Relaxed structures: Fm-3m Pd(100) on P63/mmc Ti2AlN(10-10)

11 cells of Pd(100) on 2 of Ti2AlN(10-10), with [013] along [1-210]; the film is strained by +1.4% and −4.4% in the plane and +2.6% along its normal. The learned potential PET-MAD placed the film on the substrate, for up to three pairs of terminations. DFT then relaxed up to 6 Å on each side of the interface, with the rest of the substrate held and the rest of the film rigid, and the same atoms of each slab alone.

The interface (Al20N20Pd66Ti40), relaxed in r2SCAN+rVV10:
146
Lattice="-5.9503 0 0 -2.9751 -13.6051 0 0 0 38.4" pbc="T T F"
Al -5.948 -3.404 7.154
Al -2.973 -3.404 7.154
Ti -4.46 -5.662 7.885
Ti -1.485 -5.662 7.885
Ti -4.458 -1.148 7.888
Ti -1.483 -1.148 7.888
N -5.949 -13.559 8.512
N -2.974 -13.559 8.512
N -5.948 -6.854 8.513
N -2.973 -6.854 8.513
Ti -7.437 -12.463 9.427
Ti -4.462 -12.463 9.427
Ti -7.435 -7.946 9.427
Ti -4.459 -7.946 9.427
Al -4.462 -3.401 9.534
Al -1.487 -3.401 9.534
Al -5.947 -10.203 10.312
Al -2.972 -10.203 10.312
Ti -5.95 -5.646 10.313
Ti -2.975 -5.646 10.313
Ti -5.95 -1.158 10.314
Ti -2.975 -1.158 10.314
N -7.437 -13.589 11.155
N -4.462 -13.589 11.155
N -7.437 -6.82 11.155
N -4.462 -6.82 11.155
Ti -5.95 -12.442 12.021
Ti -2.974 -12.442 12.021
Ti -5.949 -7.965 12.02
Ti -2.974 -7.965 12.02
Al -5.95 -3.401 12.021
Al -2.975 -3.401 12.021
Al -7.438 -10.204 12.863
Al -4.463 -10.204 12.863
Ti -4.463 -5.633 12.863
Ti -1.488 -5.633 12.863
Ti -4.463 -1.17 12.863
Ti -1.488 -1.17 12.863
N -5.95 -6.803 13.722
N -2.975 -6.803 13.722
N -2.975 0 13.722
N 0 0 13.722
Al -4.458 -3.396 14.528
Al -1.492 -3.395 14.541
Ti -7.439 -12.459 14.631
Ti -4.467 -12.461 14.627
Ti -7.438 -7.976 14.575
Ti -4.463 -7.972 14.572
Al -2.988 -10.221 15.244
Al -5.946 -10.226 15.282
Ti -5.949 -5.643 15.419
Ti -2.975 -5.63 15.42
Ti -5.953 -1.153 15.456
Ti -2.975 -1.157 15.472
N -4.465 -6.755 16.291
N -1.481 -6.765 16.283
N -4.465 -0.055 16.396
N -1.494 -0.05 16.391
Al -5.932 -3.415 16.894
Al -2.975 -3.417 16.954
Ti -5.945 -7.981 17.096
Ti -2.982 -7.934 17.083
Ti -5.958 -12.479 17.273
Ti -2.981 -12.518 17.257
Al -7.524 -10.179 17.494
Al -4.396 -10.201 17.537
Ti -4.456 -5.591 18.088
Ti -1.468 -5.587 18.065
Ti -4.471 -1.301 18.128
Ti -1.494 -1.291 18.149
N -5.932 -6.788 18.787
N -2.967 -6.793 18.81
N -2.96 -0.181 18.991
N -0.042 -0.156 18.979
Pd -6.069 -3.441 19.261
Pd -2.863 -3.605 19.361
Al -6.034 -10.424 19.53
Ti -7.429 -7.872 19.581
Ti -4.465 -7.897 19.669
Al -2.974 -10.396 19.84
Ti -7.465 -12.947 20.024
Ti -4.486 -12.806 20.069
Pd -2.971 -1.338 20.919
Pd -5.944 -1.314 21.029
Pd -1.118 -4.952 21.234
Pd -3.546 -6.129 21.291
Pd -4.567 -3.68 21.38
Pd -7.262 -11.026 21.54
Pd -4.773 -9.996 21.474
Pd -2.482 -8.619 21.648
Pd -5.956 -7.429 21.622
Pd -8.051 -13.078 23.033
Pd -1.562 -0.598 23.143
Pd -6.437 -3.001 23.223
Pd -2.828 -4.247 23.316
Pd -3.973 -1.837 23.291
Pd -5.542 -11.839 23.352
Pd -1.812 -6.699 23.446
Pd -5.286 -5.461 23.36
Pd -3.13 -10.603 23.472
Pd -6.606 -9.294 23.524
Pd -4.207 -8.007 23.521
Pd -3.814 -12.431 25.335
Pd -1.095 -4.86 25.347
Pd -4.621 -3.637 25.328
Pd -2.18 -2.416 25.313
Pd -5.723 -1.211 25.283
Pd -3.304 -0.017 25.282
Pd -7.325 -11.188 25.369
Pd -4.881 -9.925 25.416
Pd -2.446 -8.646 25.407
Pd -5.979 -7.357 25.395
Pd -3.544 -6.106 25.392
Pd -8.003 -12.966 27.35
Pd -5.569 -11.729 27.35
Pd -3.135 -10.492 27.35
Pd -6.651 -9.255 27.35
Pd -4.217 -8.018 27.35
Pd -1.783 -6.782 27.35
Pd -5.299 -5.545 27.35
Pd -2.864 -4.308 27.35
Pd -6.38 -3.071 27.35
Pd -3.946 -1.834 27.35
Pd -1.512 -0.597 27.35
Pd -6.249 -13.591 29.335
Pd -3.815 -12.354 29.335
Pd -7.331 -11.117 29.335
Pd -4.897 -9.88 29.335
Pd -2.463 -8.644 29.335
Pd -5.979 -7.407 29.335
Pd -3.545 -6.17 29.335
Pd -1.11 -4.933 29.335
Pd -4.626 -3.696 29.335
Pd -2.192 -2.459 29.335
Pd -5.708 -1.223 29.335
Pd -8.008 -12.972 31.311
Pd -5.574 -11.735 31.311
Pd -3.14 -10.498 31.311
Pd -6.656 -9.261 31.311
Pd -4.222 -8.025 31.311
Pd -1.788 -6.788 31.311
Pd -5.304 -5.551 31.311
Pd -2.87 -4.314 31.311
Pd -6.386 -3.077 31.311
Pd -3.952 -1.841 31.311
Pd -1.517 -0.604 31.311

The strained slab of Fm-3m Pd(100) alone (Pd66), relaxed in r2SCAN+rVV10:
66
Lattice="-5.9503 0 0 -2.9751 -13.6051 0 0 0 23.04" pbc="T T F"
Pd -3.86 -12.466 6.559
Pd -7.375 -11.23 6.559
Pd -4.942 -9.993 6.559
Pd -2.507 -8.757 6.558
Pd -6.021 -7.519 6.557
Pd -3.586 -6.282 6.557
Pd -1.152 -5.044 6.557
Pd -4.672 -3.809 6.559
Pd -2.238 -2.573 6.559
Pd -5.754 -1.336 6.559
Pd -3.32 -0.099 6.558
Pd -8.052 -13.085 8.532
Pd -5.617 -11.848 8.532
Pd -3.183 -10.611 8.532
Pd -6.699 -9.374 8.532
Pd -4.265 -8.137 8.531
Pd -1.829 -6.901 8.53
Pd -5.346 -5.664 8.531
Pd -2.912 -4.428 8.531
Pd -6.43 -3.191 8.533
Pd -3.996 -1.954 8.533
Pd -1.562 -0.717 8.531
Pd -3.86 -12.466 10.517
Pd -7.376 -11.23 10.517
Pd -4.941 -9.992 10.517
Pd -2.506 -8.755 10.516
Pd -6.023 -7.518 10.516
Pd -3.588 -6.283 10.516
Pd -1.155 -5.045 10.516
Pd -4.671 -3.809 10.517
Pd -2.237 -2.572 10.517
Pd -5.754 -1.335 10.517
Pd -3.319 -0.098 10.517
Pd -8.052 -13.085 12.509
Pd -5.618 -11.849 12.509
Pd -3.184 -10.612 12.509
Pd -6.7 -9.375 12.509
Pd -4.266 -8.138 12.509
Pd -1.831 -6.901 12.509
Pd -5.347 -5.665 12.509
Pd -2.913 -4.428 12.509
Pd -6.429 -3.191 12.509
Pd -3.995 -1.954 12.509
Pd -1.561 -0.717 12.509
Pd -3.864 -12.474 14.495
Pd -7.38 -11.237 14.495
Pd -4.946 -10 14.495
Pd -2.511 -8.763 14.495
Pd -6.028 -7.526 14.495
Pd -3.593 -6.29 14.495
Pd -1.159 -5.053 14.495
Pd -4.675 -3.816 14.495
Pd -2.241 -2.579 14.495
Pd -5.757 -1.342 14.495
Pd -3.323 -0.106 14.495
Pd -8.057 -13.092 16.471
Pd -5.623 -11.855 16.471
Pd -3.189 -10.618 16.471
Pd -6.705 -9.381 16.471
Pd -4.271 -8.144 16.471
Pd -1.837 -6.908 16.471
Pd -5.353 -5.671 16.471
Pd -2.919 -4.434 16.471
Pd -6.435 -3.197 16.471
Pd -4 -1.96 16.471
Pd -1.566 -0.724 16.471
